Relaxed structures: Pna21 ZnCl2(010) on P-31m BaSb2O6(11-20)

3 cells of ZnCl2(010) on 2 of BaSb2O6(11-20), with [001] along [0001]; the film is strained by −3.6% and −4.9% in the plane and +6.1% along its normal. The learned potential PET-MAD placed the film on the substrate, for up to three pairs of terminations. DFT then relaxed up to 6 Å on each side of the interface, with the rest of the substrate held and the rest of the film rigid, and the same atoms of each slab alone.

The interface (14 Ba, 60 Cl, 84 O, 28 Sb and 30 Zn atoms), relaxed in r2SCAN+rVV10:
216
Lattice="5.7583 0 0 0 18.4062 0 0 0 51.84" pbc="T T F"
O 3.975 1.765 6.62
O 3.968 7.436 6.616
O 3.975 10.968 6.62
O 3.968 16.639 6.616
O 4.524 4.601 7.436
O 4.524 13.804 7.436
Ba 5.619 9.2 7.645
Ba 5.619 18.403 7.645
Sb 3.295 3.063 7.746
Sb 3.294 6.137 7.745
Sb 3.295 12.266 7.746
Sb 3.294 15.34 7.745
O 2.006 4.6 7.817
O 2.006 13.803 7.817
O 1.864 1.932 8.684
O 1.864 7.271 8.683
O 1.864 11.135 8.684
O 1.864 16.474 8.683
O 4.148 2.797 9.493
O 4.148 6.406 9.49
O 4.148 12 9.493
O 4.148 15.609 9.49
O 3.994 0 9.739
O 3.994 9.203 9.739
Ba 0.183 4.601 10.164
Ba 0.183 13.804 10.164
Sb 2.878 1.539 10.375
Sb 2.878 7.663 10.374
Sb 2.878 10.742 10.375
Sb 2.878 16.866 10.374
O 1.72 -0.001 10.912
O 1.72 9.203 10.912
O 1.754 2.828 11.398
O 1.754 6.376 11.398
O 1.754 12.031 11.398
O 1.754 15.579 11.398
O 4 1.768 12.018
O 4 7.435 12.018
O 4 10.972 12.018
O 4 16.638 12.018
O 4 4.602 12.424
O 4 13.805 12.424
Ba 0 0 13.039
Sb 2.879 3.068 13.039
Sb 2.879 6.135 13.039
Ba 0 9.203 13.039
Sb 2.879 12.271 13.039
Sb 2.879 15.338 13.039
O 1.758 4.602 13.654
O 1.758 13.805 13.654
O 1.758 1.768 14.06
O 1.758 7.435 14.06
O 1.758 10.972 14.06
O 1.758 16.638 14.06
O 4 2.833 14.675
O 4 6.37 14.675
O 4 12.036 14.675
O 4 15.573 14.675
O 4 0 15.081
O 4 9.203 15.081
Sb 2.879 1.534 15.696
Ba 0 4.602 15.696
Sb 2.879 7.669 15.696
Sb 2.879 10.737 15.696
Ba 0 13.805 15.696
Sb 2.879 16.872 15.696
O 1.758 0 16.31
O 1.758 9.203 16.31
O 1.758 2.833 16.717
O 1.758 6.37 16.717
O 1.758 12.036 16.717
O 1.758 15.573 16.717
O 4 1.768 17.331
O 4 7.435 17.331
O 4 10.972 17.331
O 4 16.638 17.331
O 4 4.602 17.738
O 4 13.805 17.738
Ba 0 0 18.352
Sb 2.879 3.068 18.352
Sb 2.879 6.135 18.352
Ba 0 9.203 18.352
Sb 2.879 12.271 18.352
Sb 2.879 15.338 18.352
O 1.758 4.602 18.967
O 1.758 13.805 18.967
O 1.8 7.479 19.349
O 1.795 1.729 19.37
O 1.757 10.988 19.394
O 1.791 16.664 19.364
O 4.005 2.823 20.002
O 4.039 6.401 19.955
O 3.991 12.049 19.977
O 4.027 15.587 19.986
O 4.025 9.224 20.385
O 4.038 0.004 20.49
Sb 2.88 1.543 21.038
Sb 2.918 7.681 20.991
Sb 2.902 10.731 21.005
Ba 5.727 13.738 21.028
Sb 2.892 16.866 21.009
Ba 5.704 4.634 21.094
O 1.758 18.383 21.647
O 1.799 9.21 21.654
O 1.813 6.321 21.89
O 1.816 15.455 21.917
O 1.731 2.856 21.971
O 1.726 11.961 22.076
O 4.11 11.094 22.56
O 3.999 7.448 22.659
O 3.93 16.626 22.725
O 3.913 1.794 22.751
O 3.94 4.625 23.163
O 3.975 13.761 23.221
Sb 2.756 6.192 23.622
Sb 2.715 3.121 23.683
Sb 2.841 12.188 23.681
Sb 2.766 15.314 23.654
Ba 0.024 18.39 23.701
Ba 0.082 9.417 23.812
O 1.642 4.679 24.215
O 1.698 13.72 24.288
O 1.604 7.503 24.428
O 1.562 1.907 24.633
O 1.448 16.266 24.636
O 2.417 10.851 24.877
Cl 4.12 6.784 25.728
Zn 0.624 14.733 25.678
Cl 4.219 15.647 25.694
Cl 4.057 2.782 25.885
Cl 5.601 12.338 26.205
Zn 1.951 7.501 26.303
Zn 1.867 1.984 26.502
Cl 0.849 18.278 26.833
Cl 1.026 5.591 27.088
Cl 0.668 9.065 27.311
Zn 1.103 11.317 27.781
Cl 1.214 14.844 27.929
Cl 3.32 11.228 28.357
Zn 1.647 16.968 28.508
Cl 1.233 2.557 28.587
Cl 3.899 17.29 28.588
Cl 4.085 4.856 28.813
Zn 1.845 4.702 28.959
Cl 0.539 11.631 30.01
Zn 4.074 11.967 30.392
Cl 3.918 8.111 30.542
Cl 1.029 17.785 30.529
Cl 3.901 1.889 30.614
Cl 3.733 14.212 30.607
Zn 4.546 18.134 30.577
Zn 4.657 5.98 30.669
Cl 1.147 5.819 30.782
Cl 3.808 4.989 32.518
Cl 3.808 11.124 32.518
Cl 3.808 17.26 32.518
Cl 1.006 2.713 32.592
Zn 4.502 2.84 32.561
Cl 1.006 8.849 32.592
Zn 4.502 8.976 32.561
Cl 1.006 14.984 32.592
Zn 4.502 15.111 32.561
Cl 3.889 1.915 34.533
Cl 3.889 8.05 34.533
Cl 3.889 14.185 34.533
Zn 1.625 1.787 34.563
Cl 0.929 5.776 34.6
Zn 1.625 7.922 34.563
Cl 0.929 11.911 34.6
Zn 1.625 14.057 34.563
Cl 0.929 18.046 34.6
Cl 0.933 2.711 36.512
Cl 0.933 8.846 36.512
Cl 0.933 14.981 36.512
Zn 1.626 4.86 36.552
Cl 3.889 4.986 36.587
Zn 1.626 10.995 36.552
Cl 3.889 11.122 36.587
Zn 1.626 17.131 36.552
Cl 3.889 17.257 36.587
Cl 1.008 5.784 38.525
Cl 1.008 11.919 38.525
Cl 1.008 18.055 38.525
Cl 3.809 1.922 38.601
Zn 4.504 5.911 38.559
Cl 3.809 8.057 38.601
Zn 4.504 12.046 38.559
Cl 3.809 14.192 38.601
Zn 4.504 18.182 38.559
Cl 3.819 4.996 40.514
Cl 3.819 11.131 40.514
Cl 3.819 17.267 40.514
Zn 4.456 2.82 40.577
Zn 4.456 8.955 40.577
Zn 4.456 15.09 40.577
Cl 0.96 2.553 40.67
Cl 0.96 8.688 40.67
Cl 0.96 14.823 40.67
Zn 1.569 1.572 42.636
Cl 3.831 1.977 42.587
Zn 1.569 7.707 42.636
Cl 3.831 8.112 42.587
Zn 1.569 13.843 42.636
Cl 3.831 14.247 42.587
Cl 0.915 5.565 42.675
Cl 0.915 11.7 42.675
Cl 0.915 17.835 42.675
Zn 2.104 4.512 44.301
Zn 2.104 10.647 44.301
Zn 2.104 16.783 44.301
Cl 0.989 2.6 44.589
Cl 0.989 8.735 44.589
Cl 0.989 14.871 44.589
Cl 3.782 5.409 45.203
Cl 3.782 11.544 45.203
Cl 3.782 17.68 45.203

The strained slab of Pna21 ZnCl2(010) alone (60 Cl and 30 Zn atoms), relaxed in r2SCAN+rVV10:
90
Lattice="5.7583 0 0 0 18.4062 0 0 0 33.6" pbc="T T F"
Cl 3.76 2.362 7.145
Cl 3.765 14.627 7.148
Cl 3.77 8.488 7.155
Cl 0.989 5.684 7.784
Cl 0.992 11.817 7.786
Cl 0.993 17.952 7.779
Zn 2.094 1.465 8.064
Zn 2.099 7.599 8.073
Zn 2.095 13.737 8.068
Cl 0.909 2.514 9.695
Zn 1.58 4.652 9.731
Cl 0.914 8.652 9.701
Zn 1.582 10.791 9.736
Cl 0.909 14.786 9.698
Zn 1.578 16.925 9.732
Cl 3.838 5.055 9.788
Cl 3.842 11.19 9.79
Cl 3.838 17.324 9.787
Cl 0.97 5.631 11.7
Cl 0.973 11.774 11.701
Cl 0.97 17.908 11.696
Zn 4.469 5.897 11.796
Zn 4.471 12.034 11.798
Zn 4.468 18.169 11.795
Cl 3.821 1.936 11.861
Cl 3.82 8.07 11.864
Cl 3.82 14.207 11.862
Cl 1.012 2.723 13.845
Zn 4.508 2.85 13.814
Cl 3.815 4.999 13.77
Cl 1.012 8.858 13.845
Zn 4.508 8.986 13.814
Cl 3.815 11.134 13.77
Cl 1.012 14.994 13.845
Zn 4.508 15.121 13.814
Cl 3.815 17.27 13.77
Zn 1.631 1.796 15.815
Cl 3.895 1.924 15.785
Zn 1.631 7.932 15.815
Cl 3.895 8.06 15.785
Zn 1.631 14.067 15.815
Cl 3.895 14.195 15.785
Cl 0.935 5.785 15.853
Cl 0.935 11.921 15.853
Cl 0.935 18.056 15.853
Cl 0.939 2.72 17.765
Zn 1.632 4.87 17.805
Cl 3.895 4.996 17.84
Cl 0.939 8.856 17.765
Zn 1.632 11.005 17.805
Cl 3.895 11.132 17.84
Cl 0.939 14.991 17.765
Zn 1.632 17.141 17.805
Cl 3.895 17.267 17.84
Cl 1.015 5.794 19.777
Zn 4.511 5.921 19.812
Cl 1.015 11.929 19.777
Zn 4.511 12.056 19.812
Cl 1.015 18.065 19.777
Zn 4.511 18.192 19.812
Cl 3.815 1.931 19.854
Cl 3.815 8.067 19.854
Cl 3.815 14.202 19.854
Zn 4.463 2.829 21.829
Cl 3.825 5.006 21.766
Zn 4.463 8.965 21.829
Cl 3.825 11.141 21.766
Zn 4.463 15.1 21.829
Cl 3.825 17.276 21.766
Cl 0.966 2.562 21.923
Cl 0.966 8.698 21.923
Cl 0.966 14.833 21.923
Cl 3.837 1.986 23.839
Cl 3.837 8.122 23.839
Cl 3.837 14.257 23.839
Zn 1.575 1.582 23.889
Cl 0.921 5.574 23.928
Zn 1.575 7.717 23.889
Cl 0.921 11.71 23.928
Zn 1.575 13.852 23.889
Cl 0.921 17.845 23.928
Zn 2.111 4.522 25.554
Zn 2.111 10.657 25.554
Zn 2.111 16.793 25.554
Cl 0.995 2.61 25.841
Cl 0.995 8.745 25.841
Cl 0.995 14.881 25.841
Cl 3.788 5.419 26.455
Cl 3.788 11.554 26.455
Cl 3.788 17.69 26.455

The interface (14 Ba, 60 Cl, 84 O, 28 Sb and 30 Zn atoms), relaxed in r2SCAN+rVV10:
216
Lattice="5.7583 0 0 0 18.4062 0 0 0 51.84" pbc="T T F"
O 3.975 1.765 6.735
O 3.968 7.436 6.731
O 3.975 10.968 6.735
O 3.968 16.639 6.731
O 4.524 4.601 7.551
O 4.524 13.804 7.551
Ba 5.619 9.2 7.76
Ba 5.619 18.403 7.76
Sb 3.295 3.063 7.861
O 2.006 4.6 7.932
Sb 3.294 6.137 7.86
Sb 3.295 12.266 7.861
O 2.006 13.803 7.932
Sb 3.294 15.34 7.86
O 1.864 1.932 8.799
O 1.864 7.271 8.798
O 1.864 11.135 8.799
O 1.864 16.474 8.798
O 4.148 2.797 9.608
O 4.148 6.406 9.605
O 4.148 12 9.608
O 4.148 15.609 9.605
O 3.994 0 9.853
O 3.994 9.203 9.853
Ba 0.183 4.601 10.279
Ba 0.183 13.804 10.279
Sb 2.878 1.539 10.49
Sb 2.878 7.663 10.489
Sb 2.878 10.742 10.49
Sb 2.878 16.866 10.489
O 1.72 -0.001 11.027
O 1.72 9.203 11.027
O 1.754 2.828 11.513
O 1.754 6.376 11.513
O 1.754 12.031 11.513
O 1.754 15.579 11.513
O 4 1.768 12.133
O 4 7.435 12.133
O 4 10.972 12.133
O 4 16.638 12.133
O 4 4.602 12.539
O 4 13.805 12.539
Ba 0 0 13.154
Sb 2.879 3.068 13.154
Sb 2.879 6.135 13.154
Ba 0 9.203 13.154
Sb 2.879 12.271 13.154
Sb 2.879 15.338 13.154
O 1.758 4.602 13.769
O 1.758 13.805 13.769
O 1.758 1.768 14.175
O 1.758 7.435 14.175
O 1.758 10.972 14.175
O 1.758 16.638 14.175
O 4 2.833 14.79
O 4 6.37 14.79
O 4 12.036 14.79
O 4 15.573 14.79
O 4 0 15.196
O 4 9.203 15.196
Sb 2.879 1.534 15.811
Ba 0 4.602 15.811
Sb 2.879 7.669 15.811
Sb 2.879 10.737 15.811
Ba 0 13.805 15.811
Sb 2.879 16.872 15.811
O 1.758 0 16.425
O 1.758 9.203 16.425
O 1.758 2.833 16.832
O 1.758 6.37 16.832
O 1.758 12.036 16.832
O 1.758 15.573 16.832
O 4 1.768 17.446
O 4 7.435 17.446
O 4 10.972 17.446
O 4 16.638 17.446
O 4 4.602 17.853
O 4 13.805 17.853
Ba 0 0 18.467
Sb 2.879 3.068 18.467
Sb 2.879 6.135 18.467
Ba 0 9.203 18.467
Sb 2.879 12.271 18.467
Sb 2.879 15.338 18.467
O 1.758 4.602 19.082
O 1.758 13.805 19.082
O 1.834 1.664 19.438
O 1.81 7.486 19.444
O 1.75 11.002 19.501
O 1.829 16.676 19.507
O 3.983 2.829 20.128
O 3.987 6.361 20.123
O 4.011 12.021 20.068
O 4.034 15.542 20.11
O 4.054 9.207 20.58
O 4.087 18.367 20.624
Sb 2.901 1.468 21.104
Sb 2.886 7.692 21.119
Sb 2.884 10.771 21.128
Ba 5.744 13.672 21.175
Sb 2.938 16.81 21.169
Ba 5.646 4.652 21.273
O 1.761 9.236 21.654
O 1.821 18.343 21.812
O 1.584 2.679 21.989
O 1.602 6.516 22.04
O 1.753 15.47 22.066
O 1.77 11.983 22.239
O 4.083 11.051 22.66
O 3.9 1.919 22.809
O 3.874 7.35 22.843
O 3.977 16.547 22.873
O 3.958 13.75 23.163
O 3.777 4.712 23.433
Ba 5.745 9.305 23.521
Sb 2.564 3.197 23.59
Sb 2.755 15.163 23.722
O 1.227 4.657 23.803
Sb 2.467 6.223 23.805
Ba 0.142 0.034 23.944
Sb 2.924 12.105 23.918
O 1.851 13.627 24.578
O 1.737 7.701 24.71
O 2.022 10.606 24.708
O 1.833 16.417 24.785
O 1.948 2.15 25.012
Cl 4.715 11.921 25.476
Zn 2.524 9.136 25.802
Cl 2.555 5.322 26.338
Cl 4.686 8.471 26.345
Cl 4.676 15.458 26.365
Cl 4.92 2.885 26.541
Zn 1.458 3.264 26.523
Zn 1.255 16.151 26.593
Cl 1.182 18.337 26.913
Cl 1.871 9.002 28.033
Cl 1.761 14.672 28.197
Zn 4.032 14.522 28.387
Zn 4.14 2.218 28.605
Zn 3.936 8.252 28.579
Cl 1.935 2.776 28.67
Cl 4.671 12.364 28.698
Cl 4.343 18.39 28.735
Cl 4.748 6.153 28.821
Cl 4.617 15.356 30.429
Cl 4.682 9.282 30.453
Cl 4.802 3.073 30.607
Zn 4 5.182 30.727
Cl 1.749 5.472 30.722
Zn 3.981 11.447 30.653
Cl 1.709 11.573 30.713
Zn 3.887 17.483 30.747
Cl 1.612 17.604 30.757
Cl 4.57 0.082 32.653
Zn 1.074 0.209 32.687
Cl 1.769 2.355 32.729
Cl 4.57 6.217 32.653
Zn 1.074 6.344 32.687
Cl 1.769 8.49 32.729
Cl 4.57 12.353 32.653
Zn 1.074 12.48 32.687
Cl 1.769 14.626 32.729
Cl 1.77 5.422 34.636
Cl 1.77 11.558 34.636
Cl 1.77 17.693 34.636
Cl 4.572 3.147 34.71
Zn 1.076 3.273 34.679
Cl 4.572 9.282 34.71
Zn 1.076 9.409 34.679
Cl 4.572 15.417 34.71
Zn 1.076 15.544 34.679
Cl 4.649 0.073 36.718
Zn 3.953 2.22 36.681
Cl 1.689 2.348 36.651
Cl 4.649 6.209 36.718
Zn 3.953 8.355 36.681
Cl 1.689 8.483 36.651
Cl 4.649 12.344 36.718
Zn 3.953 14.491 36.681
Cl 1.689 14.618 36.651
Cl 4.645 3.144 38.63
Cl 4.645 9.279 38.63
Cl 4.645 15.415 38.63
Zn 3.952 5.293 38.67
Cl 1.689 5.42 38.705
Zn 3.952 11.429 38.67
Cl 1.689 11.555 38.705
Zn 3.952 17.564 38.67
Cl 1.689 17.69 38.705
Cl 4.582 0.067 40.641
Cl 4.582 6.203 40.641
Cl 4.582 12.338 40.641
Zn 1.093 0.271 40.657
Zn 1.093 6.406 40.657
Zn 1.093 12.542 40.657
Cl 1.78 2.418 40.782
Cl 1.78 8.553 40.782
Cl 1.78 14.688 40.782
Cl 1.758 5.495 42.632
Cl 1.758 11.631 42.632
Cl 1.758 17.766 42.632
Cl 4.603 3.037 42.729
Cl 4.603 9.172 42.729
Cl 4.603 15.308 42.729
Zn 1.097 3.325 42.775
Zn 1.097 9.46 42.775
Zn 1.097 15.596 42.775
Zn 3.839 1.526 44.225
Zn 3.839 7.662 44.225
Zn 3.839 13.797 44.225
Cl 1.825 2.419 44.717
Cl 1.825 8.555 44.717
Cl 1.825 14.69 44.717
Cl 4.74 5.969 45.087
Cl 4.74 12.105 45.087
Cl 4.74 18.24 45.087

The strained slab of Pna21 ZnCl2(010) alone (60 Cl and 30 Zn atoms), relaxed in r2SCAN+rVV10:
90
Lattice="5.7583 0 0 0 18.4062 0 0 0 32" pbc="T T F"
Cl 1.849 5.643 6.63
Cl 1.846 11.776 6.627
Cl 1.846 17.91 6.626
Cl 4.686 3.09 6.987
Cl 4.684 9.223 6.984
Cl 4.683 15.357 6.984
Zn 0.949 3.949 7.484
Zn 0.947 10.081 7.481
Zn 0.947 16.215 7.48
Zn 3.972 2.172 8.922
Zn 3.971 8.306 8.92
Zn 3.971 14.441 8.92
Cl 1.714 2.437 8.968
Cl 1.712 8.569 8.965
Cl 1.712 14.704 8.964
Cl 4.643 0.003 9.052
Cl 4.642 6.138 9.051
Cl 4.642 12.273 9.051
Cl 4.654 3.076 10.912
Cl 4.653 9.21 10.91
Cl 4.653 15.346 10.91
Zn 3.97 5.227 11.018
Cl 1.7 5.411 11.042
Zn 3.97 11.362 11.018
Cl 1.7 11.547 11.042
Zn 3.97 17.498 11.018
Cl 1.7 17.682 11.042
Cl 4.568 0.069 12.975
Zn 1.072 0.196 13.009
Cl 4.568 6.205 12.975
Zn 1.072 6.332 13.009
Cl 4.568 12.34 12.975
Zn 1.072 12.467 13.009
Cl 1.767 2.342 13.051
Cl 1.767 8.478 13.051
Cl 1.767 14.613 13.051
Cl 4.57 3.134 15.032
Zn 1.075 3.261 15.001
Cl 1.768 5.41 14.958
Cl 4.57 9.269 15.032
Zn 1.075 9.396 15.001
Cl 1.768 11.545 14.958
Cl 4.57 15.405 15.032
Zn 1.075 15.532 15.001
Cl 1.768 17.681 14.958
Cl 4.647 0.061 17.04
Zn 3.951 2.207 17.003
Cl 1.688 2.335 16.973
Cl 4.647 6.196 17.04
Zn 3.951 8.343 17.003
Cl 1.688 8.471 16.973
Cl 4.647 12.332 17.04
Zn 3.951 14.478 17.003
Cl 1.688 14.606 16.973
Cl 4.643 3.131 18.952
Zn 3.95 5.281 18.992
Cl 1.687 5.407 19.027
Cl 4.643 9.267 18.952
Zn 3.95 11.416 18.992
Cl 1.687 11.543 19.027
Cl 4.643 15.402 18.952
Zn 3.95 17.552 18.992
Cl 1.687 17.678 19.027
Cl 4.581 0.055 20.963
Zn 1.092 0.258 20.979
Cl 4.581 6.19 20.963
Zn 1.092 6.394 20.979
Cl 4.581 12.325 20.963
Zn 1.092 12.529 20.979
Cl 1.778 2.405 21.104
Cl 1.778 8.54 21.104
Cl 1.778 14.676 21.104
Cl 1.756 5.483 22.954
Cl 1.756 11.618 22.954
Cl 1.756 17.754 22.954
Cl 4.602 3.024 23.051
Zn 1.095 3.312 23.097
Cl 4.602 9.16 23.051
Zn 1.095 9.448 23.097
Cl 4.602 15.295 23.051
Zn 1.095 15.583 23.097
Zn 3.837 1.514 24.547
Zn 3.837 7.649 24.547
Zn 3.837 13.785 24.547
Cl 1.823 2.407 25.039
Cl 1.823 8.542 25.039
Cl 1.823 14.678 25.039
Cl 4.738 5.957 25.409
Cl 4.738 12.092 25.409
Cl 4.738 18.228 25.409
